Relaxed surfaces of CuZrW4 (P4/nmm)

Miller indices refer to the conventional cell with roughly a = 3.2 Å, c = 19.2 Å. A slab's termination, or an adsorbate's site, needn't be the most stable one. Unless it was free, the lattice is the bulk crystal's, which may come from another functional.

A (001) slab (2 Cu, 8 W and 2 Zr atoms), relaxed in r2SCAN with the first 6 atoms held:
12
Lattice="3.1987 0 0 0 3.1987 0 0 0 32.3396" pbc="T T F"
W 2.399 2.399 12.097
W 0.8 0.8 13.611
W 2.399 2.399 15.235
W 0.8 0.8 16.769
W 2.399 2.399 18.372
W 0.8 0.8 19.906
Cu 0.8 0.8 7.63
Cu 2.399 2.399 8.612
Zr 0.8 0.8 10.293
W 2.399 2.399 21.533
W 0.8 0.8 23.065
Zr 2.399 2.399 24.799
